Relaxed surfaces of CoAlMn (P42/mnm)

Miller indices refer to the conventional cell with roughly a = 12.4 Å, c = 2.9 Å. A slab's termination, or an adsorbate's site, needn't be the most stable one. Unless it was free, the lattice is the bulk crystal's, which may come from another functional.

A (100) slab (12 Al, 12 Co and 12 Mn atoms), relaxed in r2SCAN with the first 12 atoms held:
36
Lattice="2.9852 0 0 0 12.3298 0 0 0 24.7293" pbc="T T F"
Co 0 3.084 11.346
Mn 1.493 5.089 11.335
Al 1.493 9.369 11.266
Co 0 11.326 11.345
Al 1.493 1.015 11.361
Mn 0 7.17 11.425
Mn 1.493 2.996 13.328
Al 1.493 11.397 13.304
Co 0 1.025 13.431
Co 1.493 7.177 13.425
Al 0 5.232 13.53
Mn 0 9.174 13.489
Mn 0 3.118 7.002
Al 0 6.988 7.117
Al 1.493 0.92 7.344
Mn 1.493 9.333 7.275
Co 1.493 5.046 7.439
Co 0 11.336 7.404
Al 1.493 2.956 9.326
Mn 0 5.151 9.298
Mn 1.493 7.276 9.325
Co 0 9.244 9.305
Co 0 0.996 9.362
Al 1.493 11.312 9.356
Co 1.493 5.135 15.412
Al 0 7.188 15.446
Mn 1.493 0.959 15.5
Al 0 3.18 15.523
Co 1.493 9.232 15.464
Mn 0 11.206 15.582
Co 1.493 3.194 17.393
Co 1.493 7.076 17.401
Al 0 5.146 17.467
Al 0 9.047 17.49
Mn 0 1.258 17.675
Mn 1.493 11.265 17.747

A (110) slab (24 Al, 24 Co and 24 Mn atoms, net moment 2.2 μB), relaxed in r2SCAN:
72
Lattice="2.9852 0 0 0 17.4359 0 0 0 31.6027" pbc="T T F"
Mn 0 2.781 7.068
Mn 0 14.668 7.079
Mn 0 0.006 7.206
Mn 1.493 4.511 8.43
Mn 1.493 12.915 8.412
Co 1.493 1.483 8.534
Co 1.493 15.967 8.559
Al 1.493 7.263 8.786
Al 1.493 10.167 8.781
Al 0 0.017 10.001
Al 0 2.8 9.983
Co 0 5.812 9.978
Co 0 8.72 10.008
Co 0 11.626 9.968
Al 0 14.623 9.968
Co 1.493 1.435 11.43
Mn 1.493 4.457 11.449
Mn 1.493 12.955 11.438
Co 1.493 15.986 11.417
Al 1.493 7.266 11.478
Al 1.493 10.165 11.478
Al 0 0.006 12.864
Al 0 2.759 12.867
Co 0 5.805 12.909
Co 0 8.72 12.877
Co 0 11.635 12.909
Al 0 14.668 12.867
Al 1.493 7.28 14.208
Al 1.493 10.158 14.214
Co 1.493 1.464 14.35
Mn 1.493 4.42 14.314
Mn 1.493 13.013 14.326
Co 1.493 15.965 14.326
Mn 0 2.906 15.73
Mn 0 14.532 15.739
Mn 0 17.432 15.659
Mn 0 5.826 15.858
Mn 0 8.715 15.914
Mn 0 11.613 15.867
Co 1.493 10.177 17.25
Mn 1.493 4.304 17.273
Co 1.493 7.252 17.271
Mn 1.493 13.129 17.284
Al 1.493 1.445 17.373
Al 1.493 15.992 17.379
Co 0 0.002 18.706
Co 0 2.898 18.686
Al 0 5.957 18.729
Al 0 8.723 18.728
Al 0 11.469 18.729
Co 0 14.542 18.686
Al 1.493 1.45 20.132
Mn 1.493 13.172 20.143
Al 1.493 15.979 20.132
Mn 1.493 4.239 20.155
Co 1.493 7.268 20.183
Co 1.493 10.15 20.171
Co 0 0 21.592
Co 0 2.928 21.631
Al 0 5.904 21.629
Al 0 8.733 21.599
Al 0 11.517 21.613
Co 0 14.506 21.622
Al 1.493 1.452 22.81
Al 1.493 15.973 22.806
Co 1.493 7.243 23.041
Co 1.493 10.204 23.066
Mn 1.493 4.198 23.188
Mn 1.493 13.224 23.17
Mn 0 8.723 24.391
Mn 0 5.947 24.526
Mn 0 11.499 24.537

A (310) slab (36 Al, 36 Co and 36 Mn atoms, net moment 2 μB), relaxed in r2SCAN with the first 42 atoms held:
108
Lattice="2.9852 0 0 0 38.9897 0 0 0 26.0826" pbc="T T F"
Al 0 26.496 11.039
Mn 0 33.194 10.98
Co 0 0.644 11.096
Co 0 7.144 11.076
Al 0 20.272 11.145
Mn 0 13.599 11.183
Al 1.493 5.185 11.744
Mn 1.493 18.142 11.705
Co 1.493 24.665 11.733
Co 1.493 11.684 11.754
Mn 1.493 37.76 11.753
Al 1.493 31.136 11.879
Mn 0 35.759 12.331
Co 0 3.265 12.368
Mn 0 16.195 12.443
Al 0 22.754 12.386
Co 0 29.258 12.394
Al 0 9.872 12.469
Al 1.493 1.383 12.911
Mn 1.493 7.686 12.984
Co 1.493 14.302 13.042
Co 1.493 20.786 13.026
Mn 1.493 27.384 13.086
Al 1.493 33.719 13.161
Mn 0 18.881 13.65
Al 0 25.217 13.614
Co 0 5.85 13.705
Al 0 12.348 13.705
Co 0 31.837 13.707
Mn 0 38.337 13.757
Al 1.493 3.952 14.204
Mn 1.493 36.335 14.33
Co 1.493 10.408 14.352
Mn 1.493 16.935 14.393
Co 1.493 23.399 14.353
Al 1.493 29.897 14.353
Al 0 14.799 14.937
Mn 0 21.497 14.878
Al 0 8.575 15.044
Co 0 27.936 14.995
Co 0 34.436 14.974
Mn 0 1.901 15.082
Mn 0 25.244 7.34
Al 0 38.198 7.276
Co 0 18.899 7.373
Mn 1.493 10.546 7.727
Mn 1.493 30.06 7.715
Al 1.493 16.96 7.935
Co 1.493 23.346 8.011
Co 1.493 36.427 7.959
Al 1.493 3.753 8.071
Mn 0 8.393 8.284
Mn 0 27.844 8.397
Co 0 1.894 8.499
Al 0 21.468 8.462
Al 0 34.513 8.537
Co 0 15.078 8.578
Al 1.493 13.168 8.893
Mn 1.493 19.424 9.121
Mn 1.493 0.118 9.194
Al 1.493 6.388 9.223
Co 1.493 25.995 9.163
Co 1.493 32.518 9.167
Mn 0 30.637 9.687
Co 0 4.518 9.826
Mn 0 11.105 9.783
Al 0 24.02 9.847
Al 0 36.945 9.761
Co 0 17.583 9.884
Mn 1.493 9.046 10.358
Al 1.493 15.672 10.352
Co 1.493 22.092 10.442
Mn 1.493 28.654 10.424
Al 1.493 2.573 10.456
Co 1.493 35.118 10.503
Co 1.493 12.984 15.64
Al 1.493 32.52 15.635
Co 1.493 38.956 15.612
Mn 1.493 6.42 15.668
Al 1.493 19.41 15.716
Mn 1.493 26.061 15.72
Co 0 17.499 16.22
Al 0 11.084 16.251
Mn 0 23.995 16.304
Co 0 30.588 16.255
Al 0 37.121 16.315
Mn 0 4.431 16.396
Al 1.493 28.72 16.846
Co 1.493 2.555 16.933
Co 1.493 9.096 16.901
Mn 1.493 34.971 16.873
Mn 1.493 15.644 16.97
Al 1.493 21.96 17.174
Co 0 20.045 17.465
Al 0 0.57 17.563
Al 0 13.588 17.616
Co 0 33.22 17.601
Mn 0 7.238 17.678
Mn 0 26.719 17.791
Al 1.493 31.354 18.004
Co 1.493 11.719 18.098
Al 1.493 18.116 18.148
Co 1.493 37.567 18.135
Mn 1.493 24.575 18.345
Mn 1.493 5.007 18.359
Mn 0 9.833 18.738
Co 0 16.17 18.737
Al 0 35.775 18.807

A (210) slab (24 Al, 24 Co and 24 Mn atoms, net moment 0.5 μB), relaxed in r2SCAN with the first 36 atoms held:
72
Lattice="2.9852 0 0 0 27.5696 0 0 0 26.0776" pbc="T T F"
Mn 0 9.679 10.626
Al 0 0.593 10.731
Co 1.493 5.059 10.672
Co 1.493 14.251 10.684
Co 0 18.833 10.677
Al 1.493 23.421 10.676
Mn 0 12.442 11.472
Mn 1.493 26.072 11.55
Al 0 3.219 11.604
Mn 1.493 7.857 11.637
Mn 1.493 17.071 11.593
Co 0 21.608 11.565
Mn 0 15.172 12.447
Al 1.493 19.822 12.369
Co 1.493 1.39 12.519
Al 0 5.819 12.478
Co 0 24.356 12.523
Al 1.493 10.532 12.654
Al 1.493 22.547 13.285
Co 1.493 4.105 13.424
Co 0 8.745 13.429
Mn 0 17.926 13.495
Al 0 27.243 13.464
Al 1.493 13.27 13.557
Al 0 2.306 14.341
Mn 1.493 16.025 14.345
Mn 1.493 25.213 14.318
Mn 1.493 6.988 14.379
Co 0 11.484 14.364
Mn 0 20.642 14.445
Al 0 4.917 15.208
Co 1.493 0.448 15.253
Al 1.493 9.655 15.278
Co 0 14.236 15.251
Co 1.493 18.827 15.28
Mn 0 23.39 15.325
Al 1.493 21.565 7.209
Mn 0 1.53 7.97
Al 0 10.695 8.006
Co 0 19.901 7.998
Al 1.493 24.319 8.146
Mn 1.493 8.675 8.646
Mn 1.493 27.03 8.71
Mn 1.493 18.065 8.807
Mn 0 4.139 8.942
Co 0 22.558 8.858
Al 0 13.309 8.977
Mn 0 6.781 9.75
Co 1.493 11.513 9.74
Al 0 15.997 9.672
Co 0 25.301 9.743
Co 1.493 2.287 9.775
Al 1.493 20.7 9.796
Co 1.493 21.587 16.133
Co 1.493 3.22 16.193
Co 0 7.758 16.191
Al 1.493 12.403 16.168
Al 0 17.084 16.243
Mn 0 26.272 16.21
Mn 0 1.368 16.993
Al 0 19.736 16.996
Co 0 10.522 17.081
Mn 1.493 6.045 17.234
Mn 1.493 15.089 17.198
Mn 1.493 24.283 17.298
Al 1.493 8.761 17.783
Mn 0 3.972 17.988
Co 0 13.22 17.968
Co 1.493 17.902 18.044
Al 0 22.207 18.054
Al 1.493 11.527 18.705
Co 1.493 20.348 18.793
